Relaxed point defects in Bi3TaO7 (C2221)

Each is one defect in a periodic cell, named by the atoms that it adds and removes. Nearby atoms may have rearranged, and its site needn't be the most stable one. Unless it was free, the lattice is the bulk crystal's, which may come from another functional.

O in place of one Bi atom (Bi17O43Ta6, charge +2, atomic moments summing to 2.6 μB), loosely relaxed in r2SCAN:
66
Lattice="3.9372 -5.4656 -7.6083 3.9372 5.4656 -7.6083 7.8743 0 7.6083" pbc="T T T"
Ta 11.722 -0.024 -11.385
Bi 7.416 0.162 -11.263
O 7.866 1.514 -9.614
O 11.752 -0.637 -9.503
Bi 5.96 2.94 -9.519
Bi 5.873 -2.757 -9.414
O 7.765 -1.359 -9.437
O 5.131 1.459 -7.963
O 10.149 1.218 -7.935
O 6.656 -4.041 -7.805
Bi 8.188 -0.038 -7.695
Ta 11.782 -0.024 -7.579
O 10.045 -1.257 -7.354
O 6.767 3.936 -7.298
O 5.195 -1.461 -7.25
O 3.861 4.677 -6.592
Bi 9.699 -2.827 -5.792
O 7.802 -1.671 -5.787
Bi 5.924 2.661 -5.778
Bi 5.921 -2.846 -5.729
O 3.935 0.476 -5.696
O 11.719 0.563 -5.687
O 7.764 1.617 -5.571
Bi 9.932 2.684 -5.645
O 3.92 -3.628 -5.329
O 6.525 4.078 -4.199
O 2.606 -1.35 -4.066
O 10.385 -1.413 -4.135
O 5.599 -1.297 -4.114
O 13.302 -1.314 -4.088
O 9.446 4.166 -4.054
Ta 11.695 -0.054 -3.793
Ta 3.981 -0.007 -3.802
Bi 7.56 -0.018 -3.823
O 9.493 -4.279 -3.491
O 6.647 -3.982 -3.488
O 5.672 1.187 -3.536
O 13.384 1.24 -3.443
O 10.465 1.393 -3.417
O 2.933 1.559 -3.413
O 11.938 -4.042 -2.409
O 11.829 3.907 -2.417
Bi 10.004 -2.738 -1.91
Bi 5.845 -2.629 -1.852
O 7.973 -1.467 -1.863
O 4.035 -0.57 -1.887
O 11.748 -0.611 -1.887
O 7.914 1.482 -1.948
Bi 6.04 2.724 -1.933
Bi 9.766 2.763 -1.837
O 9.095 -4.114 -0.368
O 10.158 1.203 -0.26
O 5.545 1.319 -0.311
Bi 8.142 -0.043 -0.124
Ta 4.083 -0.037 0.035
Ta 11.809 -0.006 -0.004
O 11.743 5.332 -0.018
O 5.621 -1.312 0.328
O 10.168 -1.311 0.306
O 8.831 3.849 0.481
O 4.063 0.519 1.929
Bi 9.786 -2.709 1.955
Bi 9.79 2.584 2.039
O 7.88 -1.402 2.197
O 8.017 1.383 2.218
Bi 7.408 -0.045 3.822

O in place of one Bi atom (Bi17O43Ta6, charge +4, atomic moments summing to 0.9 μB), loosely relaxed in r2SCAN:
66
Lattice="3.9372 -5.4656 -7.6083 3.9372 5.4656 -7.6083 7.8743 0 7.6083" pbc="T T T"
Bi 7.367 0.037 -11.35
O 7.875 1.449 -9.764
Bi 5.716 -2.64 -9.656
O 7.731 -1.266 -9.731
Bi 5.945 2.844 -9.662
O 11.771 -0.621 -9.51
O 5.15 1.454 -8.063
O 10.134 1.25 -7.887
Ta 3.987 0.002 -7.617
Bi 8.19 0.044 -7.628
Ta 11.799 -0.015 -7.589
O 6.274 4.338 -7.419
O 10.08 -1.221 -7.35
O 5.162 -1.447 -7.19
Bi 9.703 -2.729 -5.765
O 7.845 -1.566 -5.717
O 11.731 0.534 -5.667
O 3.986 0.628 -5.711
O 7.852 1.472 -5.719
Bi 5.929 -2.815 -5.602
Bi 5.748 2.573 -5.589
Bi 9.952 2.581 -5.593
O 3.887 -3.958 -5.173
O 3.961 3.967 -5.125
O 2.701 -1.407 -4.165
O 6.715 3.942 -4.167
O 10.364 -1.392 -4.115
O 5.588 -1.244 -4.073
O 9.52 4.204 -4.088
O 13.326 -1.344 -3.967
Ta 3.933 0.003 -3.819
Bi 7.586 -0.026 -3.82
Ta 11.631 -0.007 -3.767
Ta 7.854 5.451 -3.818
O 5.629 1.325 -3.655
O 9.495 -4.275 -3.526
O 6.675 -4.012 -3.481
O 13.357 1.225 -3.524
O 2.769 1.488 -3.465
O 10.432 1.405 -3.393
O 11.88 -3.956 -2.482
O 11.903 3.954 -2.505
Bi 6.101 2.896 -2.039
Bi 5.89 -2.68 -1.895
Bi 9.922 -2.736 -1.938
O 7.929 -1.515 -1.902
O 11.789 -0.65 -1.892
O 4.028 -0.504 -1.893
O 7.896 1.64 -1.941
Bi 9.753 2.84 -1.764
O 5.309 1.494 -0.36
O 9.057 -4.045 -0.338
O 10.173 1.223 -0.265
O 2.303 1.083 -0.197
O 1.465 -0.03 0.028
Ta 4.268 0.006 -0.007
Bi 8.309 -0.047 0.038
O 10.194 -1.269 0.314
O 5.39 -1.431 0.357
O 8.947 3.928 0.442
Bi 9.769 -2.822 1.887
O 3.983 0.515 1.87
Bi 9.981 2.657 2.008
O 7.919 -1.459 2.08
O 8.007 1.265 2.131
Bi 7.452 -0.031 3.727

Ta in place of one O atom (Bi18O41Ta7, charge +1), loosely relaxed in r2SCAN:
66
Lattice="3.9372 -5.4656 -7.6083 3.9372 5.4656 -7.6083 7.8743 0 7.6083" pbc="T T T"
Ta 11.733 0.025 -11.431
Bi 7.651 0.069 -11.279
O 11.758 -0.537 -9.545
Bi 5.937 2.901 -9.535
Bi 5.857 -2.569 -9.408
O 7.971 -1.432 -9.433
O 7.834 1.494 -9.391
O 10.233 1.264 -7.875
O 5.316 1.566 -7.94
O 6.167 -4.138 -7.751
Ta 11.881 -0.052 -7.658
Ta 4.218 -0.004 -7.661
Bi 8.257 -0.014 -7.57
O 6.073 4.301 -7.462
O 10.256 -1.286 -7.34
O 5.666 -1.098 -7.08
Bi 5.782 2.763 -5.784
O 3.989 -3.975 -5.652
Bi 9.857 -2.804 -5.712
O 11.977 0.452 -5.716
Bi 9.843 2.677 -5.654
O 3.986 4.045 -5.678
Bi 6.019 -2.826 -5.615
O 8.064 -1.646 -5.557
O 8.029 1.41 -5.586
O 2.443 -0.917 -4.491
O 10.713 -1.494 -4.159
O 5.394 -1.21 -4.077
O 6.456 4.146 -4.134
O 9.313 4.163 -4.122
Bi 7.486 -0.02 -3.894
Ta 11.859 0.034 -3.77
Ta 3.92 0.155 -3.751
O 13.617 -1.089 -3.686
O 5.511 1.368 -3.703
O 13.409 1.414 -3.565
O 9.462 -4.192 -3.535
O 10.57 1.411 -3.497
O 6.503 -4.02 -3.448
O 2.848 1.688 -3.3
O 11.922 -4.032 -2.077
O 7.978 -1.684 -2.086
Bi 10.035 -2.613 -1.961
O 7.81 1.329 -1.966
Bi 5.977 2.847 -1.968
O 11.771 -0.553 -1.886
O 3.807 -0.508 -1.946
Bi 5.763 -2.698 -1.831
Bi 9.742 2.654 -1.757
O 11.721 3.881 -1.785
O 9.209 -4.062 -0.36
Bi 7.492 -0.292 -0.402
O 5.09 1.443 -0.427
O 10.405 1.218 -0.203
Bi 0.252 0.018 0.035
Ta 3.821 0.061 0.021
O 9.207 4.006 0.18
O 10.657 -1.523 0.305
O 4.726 -1.55 0.525
Ta 9.717 -0.007 1.368
O 8.147 -1.5 1.723
Bi 9.717 -3.131 1.764
O 3.863 0.668 1.904
Bi 9.92 2.818 2.129
O 8.236 1.174 2.154
Bi 7.429 -0.062 3.946

Ta in place of one O atom (Bi18O41Ta7, charge +3), loosely relaxed in r2SCAN:
66
Lattice="3.9372 -5.4656 -7.6083 3.9372 5.4656 -7.6083 7.8743 0 7.6083" pbc="T T T"
Bi 7.58 0.002 -11.295
O 7.965 -1.336 -9.641
Bi 6.004 -2.685 -9.45
O 11.829 -0.646 -9.461
O 7.943 1.463 -9.513
Bi 6.109 2.807 -9.428
O 5.56 1.107 -7.88
O 10.367 1.286 -7.841
Ta 3.984 0.098 -7.596
Bi 8.283 0.086 -7.6
Ta 11.879 -0.056 -7.539
Bi 4.44 5.248 -7.492
O 10.268 -1.249 -7.268
O 6.309 4.109 -7.278
O 4.584 -1.916 -7.243
O 7.553 -1.683 -6.236
Bi 9.688 -2.856 -5.883
O 3.974 0.443 -5.678
Bi 5.863 2.594 -5.693
Bi 10.028 2.713 -5.664
O 4.004 3.94 -5.716
Bi 5.926 -2.837 -5.622
O 12.017 0.457 -5.643
O 7.965 1.437 -5.637
O 10.515 -1.325 -4.216
O 5.545 -1.306 -4.113
O 6.54 3.967 -4.067
O 2.668 -1.487 -3.981
O 13.537 -1.297 -3.964
O 9.439 4.021 -4
Ta 3.926 -0.069 -3.761
Bi 7.487 0.148 -3.811
Ta 7.885 5.375 -3.778
Ta 11.838 -0.057 -3.698
O 9.567 -4.415 -3.606
O 5.553 1.241 -3.483
O 6.785 -4.042 -3.405
O 13.51 1.224 -3.43
O 2.703 1.379 -3.4
O 10.765 1.453 -3.351
Bi 9.144 -2.372 -2.758
O 7.995 1.668 -2.241
Bi 6.136 2.869 -2.004
O 4.041 -0.663 -1.873
Bi 9.873 2.922 -1.917
O 11.803 -3.679 -1.789
Bi 5.8 -2.625 -1.772
O 11.831 -0.701 -1.831
O 11.96 4.024 -1.567
O 7.584 -1.133 -1.534
Ta 10.764 -2.828 -0.457
O 9.317 -4.097 -0.346
O 2.502 1.155 -0.333
O 10.547 1.406 -0.312
O 5.484 1.256 -0.235
Ta 4.068 -0.04 0.027
Bi 8.157 0.218 -0.004
O 5.031 -1.701 0.326
O 9.986 -1.15 0.252
O 9.192 3.98 0.375
O 7.331 -0.855 1.674
O 3.941 0.423 1.919
Bi 9.961 2.698 1.997
O 7.826 1.809 2.23
Bi 9.494 -2.898 2.291
Bi 7.573 0.142 3.634

Ta in place of one O atom (Bi18O41Ta7, charge +5), loosely relaxed in r2SCAN:
66
Lattice="3.9372 -5.4656 -7.6083 3.9372 5.4656 -7.6083 7.8743 0 7.6083" pbc="T T T"
Bi 7.441 0.008 -11.265
O 7.917 1.395 -9.657
O 11.809 -0.74 -9.555
Bi 6.079 2.8 -9.592
O 7.795 -1.359 -9.533
Bi 5.814 -2.682 -9.44
O 10.163 1.103 -7.872
O 5.434 1.308 -7.932
Ta 11.793 -0.24 -7.657
Bi 8.231 -0.057 -7.678
Ta 4.034 0.087 -7.741
O 10.182 -1.467 -7.466
O 6.322 4.059 -7.381
O 4.954 -1.623 -7.108
Ta 3.411 -1.996 -5.796
Bi 5.852 2.633 -5.78
Bi 9.857 -2.869 -5.735
O 8.035 -1.541 -5.657
O 11.755 -0.071 -5.706
O 3.843 0.203 -5.695
O 7.608 1.495 -5.738
Bi 12.687 2.286 -5.741
Bi 9.724 2.644 -5.674
O 4.065 -3.722 -5.534
Bi 6.373 -3.005 -5.547
O 6.674 3.984 -4.262
O 2.699 -1.483 -4.095
O 5.565 -1.405 -4.12
O 10.402 -1.62 -3.97
O 13.388 -1.466 -3.982
O 9.564 4.142 -4.01
Ta 11.711 -0.219 -3.77
Bi 7.551 -0.083 -3.808
Ta 7.934 5.365 -3.82
Ta 4.009 0.081 -3.682
O 5.59 1.177 -3.565
O 9.548 -4.296 -3.51
O 6.774 -4.04 -3.493
O 13.374 1.11 -3.52
O 10.561 1.254 -3.456
O 2.717 1.42 -3.421
O 7.918 1.585 -1.998
Bi 6.056 2.787 -1.968
Bi 9.875 -2.75 -1.902
O 11.874 -0.754 -1.857
O 3.959 -0.717 -1.929
Bi 9.792 2.77 -1.92
O 11.987 4.104 -1.916
O 11.817 -4.036 -1.772
Bi 5.881 -2.717 -1.85
O 7.87 -1.431 -1.828
O 5.256 1.319 -0.452
O 2.362 1.097 -0.326
O 10.369 1.247 -0.304
O 8.95 -4.101 -0.221
Bi 0.435 -0.022 -0.203
Bi 8.258 0.002 -0.05
Ta 4.029 -0.069 -0.026
O 9.249 3.901 0.227
O 5.214 -1.555 0.253
O 10.219 -1.318 0.269
O 7.674 -1.205 1.751
O 4.062 0.474 1.875
Bi 9.96 2.665 1.936
O 8.145 1.666 1.961
Bi 7.563 0.001 3.779

Ta in place of one O atom (Bi18O41Ta7, charge +7), loosely relaxed in r2SCAN:
66
Lattice="3.9372 -5.4656 -7.6083 3.9372 5.4656 -7.6083 7.8743 0 7.6083" pbc="T T T"
Bi 7.557 0.029 -11.448
O 8.071 -1.325 -9.899
Bi 6.335 -2.652 -9.489
O 11.989 -0.279 -9.532
O 7.975 1.471 -9.467
Bi 6.085 2.821 -9.457
O 5.334 1.351 -7.926
O 10.409 1.38 -7.887
Bi 8.478 0.16 -7.692
Ta 12.056 0.086 -7.611
O 4.976 -1.642 -7.37
O 6.314 4.277 -7.382
O 10.564 -1.19 -7.335
O 4.067 -3.956 -6.093
Bi 9.863 -2.784 -5.962
O 7.947 1.55 -6.04
O 3.955 0.525 -5.727
O 11.945 0.661 -5.685
Bi 5.882 2.547 -5.704
Bi 9.921 2.662 -5.684
O 3.944 3.806 -5.624
Bi 6.316 -2.824 -5.514
O 8.06 -1.542 -5.493
O 10.699 -1.562 -4.312
O 5.64 -1.227 -4.106
O 9.502 4.278 -4.124
O 2.669 -1.433 -4.042
O 6.734 3.894 -4.022
O 13.508 -1.255 -3.947
O 9.468 -4.09 -3.829
Ta 3.969 -0.058 -3.813
Bi 7.571 0.047 -3.841
Ta 11.81 0.001 -3.793
O 6.572 -3.991 -3.566
O 5.541 1.334 -3.601
O 10.359 1.301 -3.576
O 2.733 1.436 -3.512
O 13.327 1.319 -3.433
Bi 9.832 -2.481 -2.46
O 7.979 -1.502 -2.275
Bi 6.039 2.815 -2.07
Bi 5.867 -2.624 -1.918
O 4.036 -0.647 -1.92
O 11.679 -0.503 -1.934
Bi 9.682 2.661 -1.94
O 11.721 3.559 -1.802
O 7.682 1.291 -1.665
O 12.152 -3.866 -1.45
O 4.026 1.732 -0.62
O 10.185 1.22 -0.264
O 9.606 -4.008 -0.228
Ta 11.422 -2.996 0.028
Ta 3.966 -0.116 -0.007
Bi 8.22 -0.074 0.013
Ta 11.816 0.118 -0.03
Bi 11.7 4.823 0.012
O 10.293 -1.386 0.281
O 5.541 -1.092 0.328
O 9.483 4.164 0.313
O 3.821 0.547 1.854
O 7.848 1.241 1.857
Bi 9.926 2.582 2.106
O 7.896 -1.504 2.185
Bi 9.504 -2.853 2.284
Bi 7.472 0.008 3.701
Ta 3.936 -0.004 3.761

Ta in place of one O atom (Bi18O41Ta7, charge +2, atomic moments summing to 0.8 μB), loosely relaxed in r2SCAN:
66
Lattice="3.9372 -5.4656 -7.6083 3.9372 5.4656 -7.6083 7.8743 0 7.6083" pbc="T T T"
Ta 11.733 0.015 -11.414
Bi 7.641 0.097 -11.278
O 11.764 -0.531 -9.52
Bi 5.936 2.911 -9.547
Bi 5.863 -2.594 -9.44
O 7.951 -1.434 -9.445
O 7.817 1.508 -9.39
O 5.281 1.578 -7.962
O 10.227 1.274 -7.867
O 6.188 -4.135 -7.782
Ta 4.221 0.016 -7.664
Bi 8.257 -0.027 -7.569
Ta 11.865 -0.033 -7.642
O 6.095 4.291 -7.484
O 10.252 -1.276 -7.324
O 5.636 -1.11 -7.109
Bi 5.835 2.752 -5.776
Bi 9.844 -2.802 -5.716
O 11.933 0.504 -5.701
O 4.051 4.072 -5.668
O 3.974 -3.968 -5.643
Bi 6.018 -2.838 -5.623
O 8.049 -1.651 -5.589
O 8.036 1.407 -5.591
Bi 9.854 2.675 -5.641
O 2.446 -0.914 -4.5
O 10.696 -1.487 -4.159
O 5.391 -1.222 -4.11
O 6.473 4.117 -4.11
O 9.309 4.145 -4.086
Bi 7.492 -0.022 -3.909
O 13.578 -1.143 -3.824
Ta 11.841 0.036 -3.78
Ta 3.933 0.117 -3.736
O 5.529 1.346 -3.691
O 9.449 -4.195 -3.508
O 6.473 -4.046 -3.457
O 13.424 1.362 -3.547
O 10.561 1.407 -3.445
O 2.878 1.679 -3.35
O 11.924 -4.052 -2.063
O 7.986 -1.697 -2.097
O 7.817 1.332 -1.992
Bi 5.962 2.843 -1.983
Bi 10.022 -2.62 -1.948
O 11.832 -0.558 -1.875
O 3.833 -0.52 -1.939
Bi 5.758 -2.714 -1.839
Bi 9.722 2.66 -1.752
O 11.705 3.899 -1.787
Bi 7.425 -0.279 -0.465
O 5.114 1.43 -0.41
O 9.215 -4.049 -0.334
O 10.356 1.201 -0.166
Bi 0.276 0.028 0.011
Ta 3.836 0.054 0.037
O 10.629 -1.482 0.331
O 9.2 4.038 0.257
O 4.76 -1.544 0.542
Ta 9.619 -0.007 1.357
O 8.138 -1.468 1.722
Bi 9.728 -3.126 1.781
O 3.857 0.656 1.915
Bi 10.059 2.868 2.094
O 8.288 1.217 2.19
Bi 7.416 -0.059 3.972

Ta in place of one O atom (Bi18O41Ta7, charge +6, atomic moments summing to 0.8 μB), loosely relaxed in r2SCAN:
66
Lattice="3.9372 -5.4656 -7.6083 3.9372 5.4656 -7.6083 7.8743 0 7.6083" pbc="T T T"
Bi 7.423 0.032 -11.235
O 11.823 -0.757 -9.552
O 7.927 1.434 -9.645
Bi 6.068 2.872 -9.606
O 7.762 -1.307 -9.502
Bi 5.809 -2.663 -9.429
O 10.153 1.109 -7.955
O 5.447 1.357 -7.951
Ta 11.766 -0.227 -7.663
Bi 8.215 -0.043 -7.667
Ta 4.059 0.13 -7.722
O 10.157 -1.461 -7.473
O 6.291 4.071 -7.381
O 5.013 -1.565 -7.122
Bi 9.854 -2.897 -5.757
Bi 5.872 2.616 -5.781
O 3.934 -3.8 -5.74
Ta 3.575 -1.965 -5.722
O 11.695 0.09 -5.707
O 3.927 0.345 -5.704
O 7.702 1.624 -5.74
Bi 9.738 2.645 -5.724
Bi 6.429 -3.057 -5.568
O 8.037 -1.608 -5.603
O 5.075 -1.681 -4.333
O 2.516 -1.323 -4.188
O 6.593 4.01 -4.235
O 9.502 4.092 -4.074
O 10.445 -1.655 -3.998
O 13.355 -1.438 -4.002
Ta 11.691 -0.219 -3.758
Ta 7.915 5.332 -3.82
Ta 4.027 0.097 -3.694
Bi 7.965 0.092 -3.627
O 9.554 -4.337 -3.488
O 6.782 -4.036 -3.506
O 5.738 0.95 -3.505
O 13.312 1.143 -3.511
O 10.324 1.121 -3.433
O 2.875 1.554 -3.404
Bi 6 2.734 -1.974
Bi 9.903 -2.793 -1.912
Bi 5.868 -2.737 -1.887
O 7.966 -1.368 -1.889
O 3.924 -0.725 -1.941
O 11.851 -0.717 -1.851
O 7.914 1.61 -1.923
Bi 9.79 2.818 -1.862
O 11.953 4.075 -1.906
O 11.856 -4.084 -1.844
O 5.214 1.33 -0.434
O 2.351 1.114 -0.324
O 10.369 1.268 -0.304
O 8.956 -4.1 -0.216
Bi 0.424 0.004 -0.177
Ta 4.002 -0.085 -0.039
Bi 8.339 -0.034 0.049
O 5.186 -1.578 0.236
O 9.182 3.888 0.265
O 10.266 -1.305 0.392
O 7.682 -1.368 1.718
Bi 8.901 -3.205 1.891
O 4.056 0.45 1.869
O 8.211 1.564 1.996
Bi 9.984 2.65 1.962
Bi 7.579 -0.042 3.799

Ta in place of one Bi atom (Bi17O42Ta7, charge +2), loosely relaxed in r2SCAN:
66
Lattice="3.9372 -5.4656 -7.6083 3.9372 5.4656 -7.6083 7.8743 0 7.6083" pbc="T T T"
Bi 7.456 -0.025 -11.332
O 7.718 -1.441 -9.645
O 7.865 1.51 -9.589
Bi 6.035 2.8 -9.587
Bi 5.757 -2.703 -9.462
O 11.803 -0.566 -9.513
O 5.286 1.413 -7.953
O 10.106 1.246 -7.862
Ta 4.024 -0.006 -7.604
Bi 8.152 0.024 -7.578
Ta 11.734 -0.004 -7.603
O 5.297 -1.411 -7.262
O 10.097 -1.226 -7.337
O 6.269 4.266 -7.342
O 3.948 -4.18 -6.305
O 3.892 4.146 -6.235
O 7.744 1.464 -5.786
Bi 5.776 2.673 -5.81
Bi 9.766 -2.781 -5.743
O 7.852 -1.576 -5.689
O 3.974 0.549 -5.702
O 11.801 0.582 -5.702
Bi 6.007 -2.8 -5.65
Bi 9.947 2.66 -5.616
O 2.765 -1.524 -4.201
O 10.496 -1.378 -4.178
O 6.61 4.065 -4.212
O 5.591 -1.264 -4.056
O 13.419 -1.271 -4.089
O 9.51 4.23 -4.087
Ta 7.855 -5.462 -3.816
Ta 3.899 -0.026 -3.799
Bi 7.496 0.004 -3.804
Ta 11.757 0.009 -3.79
O 9.545 -4.206 -3.528
O 5.542 1.249 -3.51
O 13.448 1.229 -3.517
O 6.668 -3.999 -3.427
O 2.614 1.337 -3.407
O 10.622 1.494 -3.384
Bi 6.016 2.823 -1.991
Bi 9.935 -2.71 -1.878
O 7.949 -1.444 -1.874
O 3.964 -0.624 -1.888
O 11.84 -0.583 -1.893
O 7.891 1.592 -1.884
Bi 5.854 -2.65 -1.849
Bi 9.743 2.85 -1.765
O 11.773 -4.182 -1.502
O 11.873 4.18 -1.427
O 8.959 -3.96 -0.357
O 5.199 1.463 -0.406
O 2.315 1.186 -0.276
O 10.231 1.265 -0.255
Ta 0.612 -0.015 -0.024
Ta 4.054 0.006 -0.004
Bi 8.296 -0.027 0.004
O 10.232 -1.274 0.272
O 5.264 -1.404 0.403
O 8.916 3.92 0.379
Bi 9.764 -2.878 1.775
O 7.903 -1.564 1.925
O 3.963 0.615 1.894
Bi 9.928 2.702 1.89
O 7.971 1.414 2.062
Bi 7.522 0.009 3.787

Bi in place of one O atom (Bi19O41Ta6, charge +1), loosely relaxed in r2SCAN:
66
Lattice="3.9372 -5.4656 -7.6083 3.9372 5.4656 -7.6083 7.8743 0 7.6083" pbc="T T T"
Bi 7.432 -0.045 -11.283
O 7.76 -1.365 -9.674
O 7.908 1.592 -9.614
Bi 6.029 2.784 -9.638
Bi 5.738 -2.778 -9.457
O 11.761 -0.603 -9.48
O 5.298 1.204 -7.931
O 10.098 1.216 -7.816
Ta 11.835 -0.003 -7.579
Bi 8.198 0.142 -7.527
O 10.256 -1.32 -7.371
O 13.308 -1.213 -7.281
O 6.431 4.072 -7.258
O 4.94 -1.767 -7.247
Bi 4.003 -3.481 -6.152
O 7.905 1.775 -5.929
Bi 9.889 -2.771 -5.8
O 3.955 0.374 -5.68
O 11.725 0.393 -5.655
Bi 5.8 2.661 -5.713
Bi 9.885 2.687 -5.715
O 4.024 4.149 -5.711
O 8.164 -1.043 -5.584
Bi 6.632 -2.768 -5.348
O 10.637 -1.639 -4.081
O 2.6 -1.494 -4.059
O 13.419 -1.323 -4.055
O 6.529 3.985 -4.097
O 5.695 -1.284 -4.022
O 9.378 4.089 -4.047
Ta 11.723 -0.075 -3.754
Ta 3.906 -0.028 -3.776
Ta 7.854 5.37 -3.778
Bi 7.551 0.154 -3.702
O 6.672 -4.015 -3.484
O 2.603 1.31 -3.457
O 9.419 -4.287 -3.425
O 10.365 1.241 -3.415
O 13.319 1.163 -3.407
O 5.428 1.261 -3.438
O 11.827 3.843 -2.671
O 7.949 -1.311 -2.104
O 7.866 1.753 -1.95
Bi 9.816 2.851 -1.974
O 11.776 -4.036 -1.855
Bi 9.868 -2.641 -1.918
O 4.035 -0.759 -1.91
O 11.733 -0.706 -1.863
Bi 5.968 2.878 -1.94
Bi 5.814 -2.595 -1.831
O 2.435 1.056 -0.475
O 8.805 -3.828 -0.297
O 10.32 1.276 -0.31
O 5.247 1.393 -0.349
Bi 0.511 -0.303 -0.201
Bi 8.216 0.193 -0.056
Ta 4.036 -0.048 -0.015
Ta 11.798 -0.045 0.006
O 5.341 -1.471 0.271
O 10.005 -1.213 0.356
O 7.969 1.885 1.541
O 7.637 -0.989 1.78
O 3.972 0.393 1.911
Bi 10.004 2.784 1.867
Bi 9.207 -2.543 1.975
Bi 7.52 0.151 3.797

Bi in place of one O atom (Bi19O41Ta6, charge +3), loosely relaxed in r2SCAN:
66
Lattice="3.9372 -5.4656 -7.6083 3.9372 5.4656 -7.6083 7.8743 0 7.6083" pbc="T T T"
Bi 7.52 -0.059 -11.338
O 7.895 -1.445 -9.793
O 8.051 1.369 -9.551
Bi 5.837 -2.703 -9.495
O 11.762 -0.476 -9.487
Bi 6.231 2.755 -9.376
O 5.478 1.298 -7.924
O 10.211 1.303 -7.769
Bi 4.44 5.18 -7.69
Bi 8.257 0.02 -7.643
Ta 11.852 0 -7.55
Ta 4.036 0.066 -7.603
O 6.316 4.107 -7.357
O 10.244 -1.212 -7.275
O 5.003 -1.493 -7.056
Bi 9.743 -2.88 -5.882
O 7.827 1.417 -5.901
O 7.792 -1.721 -5.836
Bi 9.747 2.657 -5.755
O 3.937 3.951 -5.849
O 4.005 0.691 -5.701
Bi 5.789 2.578 -5.714
O 11.926 0.594 -5.634
Bi 6.061 -2.812 -5.529
O 2.814 -1.425 -4.204
O 10.486 -1.434 -4.171
O 6.518 4.075 -4.121
O 9.397 4.235 -4.097
O 13.452 -1.346 -4.032
O 5.631 -1.248 -4.041
Ta 3.961 0.011 -3.802
Bi 7.558 0.055 -3.76
Ta 7.835 5.446 -3.809
Ta 11.818 -0.104 -3.748
O 9.482 -4.172 -3.609
O 6.748 -3.886 -3.459
O 5.629 1.279 -3.523
O 2.709 1.415 -3.419
O 13.49 1.102 -3.296
O 10.676 1.375 -3.339
O 11.815 -3.847 -2.205
Bi 9.921 -2.542 -2.206
O 7.968 1.636 -2.165
Bi 6.108 2.873 -2.025
O 7.859 -1.303 -1.919
O 11.853 -0.669 -1.865
O 4.036 -0.557 -1.909
Bi 9.851 2.817 -1.885
Bi 5.898 -2.628 -1.831
O 12.021 3.858 -1.705
O 9.185 -4.013 -0.403
O 2.368 1.177 -0.337
O 5.334 1.404 -0.34
O 10.395 1.375 -0.285
Bi 8.232 -0.004 -0.041
Ta 3.998 0.058 -0.027
O 10.18 -1.14 0.185
O 5.051 -1.51 0.346
O 9.123 4.031 0.382
Bi 10.713 -3.101 0.865
O 7.634 -1.527 1.344
O 3.892 0.589 1.888
Bi 9.972 2.622 1.914
O 7.889 1.437 2.025
Bi 8.822 -2.585 2.911
Bi 7.458 0.207 3.775

Bi in place of one O atom (Bi19O41Ta6, charge +5), loosely relaxed in r2SCAN:
66
Lattice="3.9372 -5.4656 -7.6083 3.9372 5.4656 -7.6083 7.8743 0 7.6083" pbc="T T T"
Bi 7.527 -0.023 -11.403
O 8.026 -1.466 -9.983
Bi 6.082 -2.672 -9.588
O 11.819 -0.464 -9.521
O 7.868 1.244 -9.525
Bi 6.155 2.765 -9.511
O 6.076 -4.316 -7.899
O 5.349 1.418 -7.918
O 10.201 1.325 -7.838
Bi 8.32 0.037 -7.621
Ta 4.004 0.137 -7.624
Ta 11.925 0.073 -7.616
Bi 4.316 4.882 -7.618
O 5.171 -1.443 -7.3
O 10.3 -1.203 -7.337
O 6.307 4.072 -7.315
O 13.168 -1.338 -7.239
Bi 9.814 -2.835 -5.884
O 7.914 1.417 -5.917
O 3.961 0.589 -5.698
O 11.865 0.682 -5.693
Bi 5.874 2.496 -5.679
Bi 9.802 2.681 -5.705
O 3.955 3.818 -5.73
O 7.923 -1.673 -5.414
Bi 6.25 -2.892 -5.341
O 10.636 -1.489 -4.253
O 6.713 3.986 -4.194
O 2.768 -1.532 -4.145
O 9.498 4.278 -4.085
O 5.593 -1.238 -3.995
O 13.484 -1.215 -3.968
Ta 3.914 -0.038 -3.809
Ta 11.71 0.016 -3.78
Ta 7.88 5.439 -3.812
O 9.514 -4.17 -3.677
Bi 7.472 0.03 -3.669
O 2.567 1.343 -3.513
O 5.531 1.279 -3.477
O 10.349 1.348 -3.484
O 13.289 1.381 -3.511
O 6.713 -3.904 -3.412
Bi 9.681 -2.538 -2.27
Bi 6.053 2.856 -1.957
O 11.728 -3.445 -1.855
O 7.632 -1.376 -1.896
O 3.905 -0.529 -1.892
O 11.772 -0.421 -1.908
Bi 9.717 2.754 -1.874
Bi 5.747 -2.585 -1.781
O 7.846 1.414 -1.676
O 11.877 3.675 -1.738
O 9.212 -3.947 -0.418
O 4.916 1.656 -0.438
O 10.219 1.289 -0.221
Bi 8.286 -0.027 0.012
Ta 3.872 0.1 -0.018
Bi 11.632 -3.09 0.22
O 10.327 -1.345 0.212
O 5.213 -1.267 0.387
O 3.827 0.685 1.904
O 7.861 1.29 1.937
Bi 9.889 2.661 1.977
Bi 9.423 -2.89 2.2
O 7.88 -1.516 2.173
Bi 7.5 0.057 3.748
